Relaxed structures: Fd-3m Bi2Ir2O7(111) on P-3m1 La2O2S(0001)

1 cell of Bi2Ir2O7(111) on 3 of La2O2S(0001), with [1-10] along [1-100]; the film is strained by −3.9% and −3.9% in the plane and +3.5% along its normal. The learned potential PET-MAD placed the film on the substrate, for up to three pairs of terminations. DFT then relaxed up to 6 Å on each side of the interface, with the rest of the substrate held and the rest of the film rigid, and the same atoms of each slab alone.

The interface (8 Bi, 8 Ir, 18 La, 46 O and 9 S atoms), relaxed in r2SCAN+rVV10:
89
Lattice="0 7.0017 0 -6.0636 -3.5008 0 0 0 46.08" pbc="T T F"
O -2.026 -1.17 7.128
O -4.048 2.33 7.128
O -0.005 2.33 7.128
La -4.048 -2.337 7.696
La -2.027 1.164 7.696
La -0.006 4.665 7.696
S -4.047 0 9.664
S -0.005 0.001 9.664
S -2.026 3.501 9.664
La -2.028 -1.17 11.621
La -4.049 2.331 11.621
La -0.007 2.331 11.621
O -4.042 -2.334 12.253
O -2.021 1.167 12.253
O 0 4.668 12.253
O -2.021 -1.167 14.033
O -4.042 2.334 14.033
O 0 2.334 14.033
La -4.042 -2.334 14.667
La -2.021 1.167 14.667
La 0 4.668 14.667
S -4.042 0 16.609
S 0 0 16.609
S -2.021 3.501 16.609
La -2.021 -1.167 18.55
La -4.042 2.334 18.55
La 0 2.334 18.55
O -4.042 -2.334 19.184
O -2.021 1.167 19.184
O 0 4.668 19.184
O -2.021 -1.167 20.965
O -4.042 2.334 20.965
O 0 2.334 20.965
La -2.019 1.166 21.599
La -4.037 4.666 21.597
La -0.01 4.668 21.601
S -2.071 3.497 23.473
S -3.875 -0.072 23.612
S -0.057 0.033 23.561
La -6.005 -1.107 25.364
La -4.118 2.342 25.352
O -6.019 1.127 25.689
La -1.964 5.507 25.834
O -4.161 4.5 26.258
O -2.047 2.478 26.461
O -5.487 -0.776 27.787
O -2.176 0.31 27.93
O -5.617 2.564 28.039
O -2.073 4.623 28.09
Bi -1.467 2.46 28.546
Bi -4.379 4.392 28.553
Bi -4.466 0.78 29.149
Ir -1.264 6.078 29.156
O -3.433 2.625 29.821
O -0.44 0.538 30.13
O -2.926 -0.904 30.165
O -0.417 4.656 30.18
O -4.464 -2.362 31.589
O -4.463 0.553 31.555
O -0.958 2.61 31.596
Bi -3.277 2.667 31.983
Ir -3.284 -0.906 32.104
Ir -0.27 0.856 32.078
Ir -0.254 4.346 32.113
O -2.124 0.566 32.611
O -5.637 2.605 32.608
O -2.107 4.638 32.657
O -3.651 -0.894 34.079
O -0.087 1.162 34.075
O -0.082 4.05 34.08
O -3.3 2.604 34.434
Ir -5.318 -0.897 35.168
Bi -2.262 0.809 35.187
Bi -5.374 2.604 35.189
Bi -2.263 4.402 35.184
O -4.466 -2.37 36.196
O -4.467 0.579 36.193
O -0.957 2.606 36.192
O -1.279 6.104 36.4
O -2.435 1.109 37.66
O -5.029 2.61 37.659
O -2.433 4.112 37.669
Ir -4.343 0.805 38.147
Ir -1.212 2.608 38.148
Ir -4.343 4.417 38.151
Bi -1.285 6.106 38.505
O -3.684 -0.889 38.832
O -0.074 1.192 38.829
O -0.073 4.024 38.834

The strained slab of Fd-3m Bi2Ir2O7(111) alone (8 Bi, 8 Ir and 28 O atoms), relaxed in r2SCAN+rVV10:
44
Lattice="0 7.0017 0 -6.0636 -3.5008 0 0 0 24" pbc="T T F"
O -5.261 -1.038 6.589
O -2.082 0.441 6.735
O -5.568 2.454 6.735
O -2.08 4.47 6.734
Bi -4.267 0.682 7.57
Bi -1.193 2.459 7.561
Bi -4.266 4.233 7.56
Ir -1.221 5.958 7.706
O -3.241 2.461 8.54
O -2.902 -1.046 8.741
O -0.38 0.413 8.741
O -0.383 4.502 8.742
O -4.415 -2.51 10.141
O -4.415 0.424 10.145
O -0.894 2.46 10.142
Ir -3.247 -1.044 10.701
Ir -0.209 0.711 10.701
Bi -3.242 2.46 10.684
Ir -0.207 4.204 10.702
O -2.07 0.423 11.257
O -5.59 2.457 11.257
O -2.067 4.492 11.26
O -3.599 -1.044 12.703
O -0.035 1.012 12.699
O -0.03 3.9 12.703
O -3.248 2.454 13.057
Ir -5.266 -1.047 13.791
Bi -2.21 0.659 13.81
Bi -5.322 2.454 13.812
Bi -2.211 4.252 13.807
O -4.414 -2.52 14.819
O -4.415 0.429 14.816
O -0.905 2.456 14.815
O -1.227 5.954 15.023
O -2.383 0.959 16.284
O -4.977 2.46 16.282
O -2.381 3.962 16.292
Ir -4.291 0.655 16.77
Ir -1.16 2.458 16.771
Ir -4.291 4.267 16.774
Bi -1.233 5.956 17.128
O -3.632 -1.039 17.456
O -0.022 1.042 17.452
O -0.021 3.874 17.457

The interface (8 Bi, 8 Ir, 18 La, 46 O and 9 S atoms), relaxed in r2SCAN+rVV10:
89
Lattice="0 7.0017 0 -6.0636 -3.5008 0 0 0 46.08" pbc="T T F"
O -2.026 -1.17 7.116
O -4.048 2.33 7.116
O -0.005 2.33 7.116
La -4.048 -2.337 7.684
La -2.027 1.164 7.684
La -0.006 4.665 7.684
S -4.047 0 9.652
S -0.005 0.001 9.652
S -2.026 3.501 9.652
La -2.028 -1.17 11.609
La -4.049 2.331 11.609
La -0.007 2.331 11.609
O -4.042 -2.334 12.241
O -2.021 1.167 12.241
O 0 4.668 12.241
O -2.021 -1.167 14.021
O -4.042 2.334 14.021
O 0 2.334 14.021
La -4.042 -2.334 14.655
La -2.021 1.167 14.655
La 0 4.668 14.655
S -4.042 0 16.597
S 0 0 16.597
S -2.021 3.501 16.597
La -2.021 -1.167 18.538
La -4.042 2.334 18.538
La 0 2.334 18.538
O -4.042 -2.334 19.172
O -2.021 1.167 19.172
O 0 4.668 19.172
O -2.021 -1.167 20.952
O -4.042 2.334 20.952
O 0 2.334 20.952
La -6.057 1.172 21.584
La -2.019 1.162 21.587
La -4.043 4.666 21.593
S -1.952 3.467 23.501
S -0.026 6.927 23.54
S -4.075 0.125 23.552
La -6.029 -1.2 25.396
La -3.907 2.473 25.545
La -2.087 5.784 25.453
O -4.047 -2.306 25.568
O -1.918 1.118 26.051
O -0.672 4.317 26.64
O -2.808 3.136 27.813
O -5.348 -2.355 27.91
O -2.812 -0.964 27.928
Bi -1.715 1.112 28.344
Ir -4.67 2.875 28.45
Ir -1.564 4.56 28.505
Ir -4.641 -0.712 28.658
O -0.427 6.059 29.042
O -3.974 1.131 29.101
O -0.458 3.094 29.159
O -2.03 4.675 30.513
O -4.492 -0.85 30.635
O -1.643 1.129 30.623
O -4.502 3.245 30.679
Bi -3.643 1.216 31.62
Bi -0.662 2.91 31.613
Ir -3.668 4.69 31.637
Bi -0.626 6.417 31.559
O -5.683 1.146 32.482
O -5.339 -2.296 32.697
O -2.808 -0.858 32.683
O -2.814 3.266 32.7
O -0.793 -0.263 34.131
O -3.322 1.197 34.132
O -0.793 2.66 34.139
Ir -5.676 -2.303 34.684
Ir -2.649 -0.556 34.682
Ir -2.648 2.949 34.687
Bi -5.681 1.199 34.768
O -4.5 -0.846 35.234
O -4.5 3.241 35.239
O -1.973 4.698 35.233
O -6.035 -2.302 36.647
O -2.469 -0.241 36.642
O -2.464 2.64 36.645
O -5.683 1.197 36.947
Ir -1.635 1.198 37.712
Bi -4.643 -0.594 37.855
Bi -4.647 2.987 37.862
Bi -1.686 4.697 37.856
O -0.778 -0.297 38.67
O -3.358 1.196 38.67
O -0.774 2.686 38.672
O -3.663 4.7 38.915

The strained slab of Fd-3m Bi2Ir2O7(111) alone (8 Bi, 8 Ir and 28 O atoms), relaxed in r2SCAN+rVV10:
44
Lattice="0 7.0017 0 -6.0636 -3.5008 0 0 0 24" pbc="T T F"
O -5.141 -2.236 6.581
O -2.668 -0.804 6.577
O -2.672 3.34 6.581
Bi -1.472 1.268 6.885
Ir -4.48 -0.524 7.22
Ir -4.482 3.057 7.224
Ir -1.52 4.769 7.22
O -3.79 1.267 7.745
O -0.313 3.275 7.747
O -0.314 6.261 7.745
O -1.474 1.265 8.985
O -4.353 -0.751 9.173
O -4.353 3.28 9.175
O -1.78 4.765 9.173
Bi -3.454 1.265 10.172
Bi -0.483 2.982 10.167
Ir -3.496 4.764 10.173
Bi -0.484 6.551 10.17
O -5.514 1.268 10.947
O -5.15 -2.237 11.254
O -2.669 -0.807 11.254
O -2.669 3.332 11.255
O -0.632 -0.199 12.696
O -3.16 1.261 12.697
O -0.631 2.724 12.704
Ir -5.515 -2.239 13.249
Ir -2.487 -0.492 13.247
Bi -5.519 1.263 13.333
Ir -2.486 3.013 13.252
O -4.339 -0.782 13.799
O -4.338 3.305 13.804
O -1.811 4.762 13.798
O -5.873 -2.238 15.212
O -2.307 -0.177 15.207
O -2.302 2.703 15.21
O -5.521 1.261 15.512
Ir -1.473 1.261 16.277
Bi -4.481 -0.53 16.42
Bi -4.485 3.051 16.427
Bi -1.524 4.761 16.421
O -0.616 -0.233 17.235
O -3.196 1.26 17.235
O -0.613 2.75 17.237
O -3.501 4.764 17.48
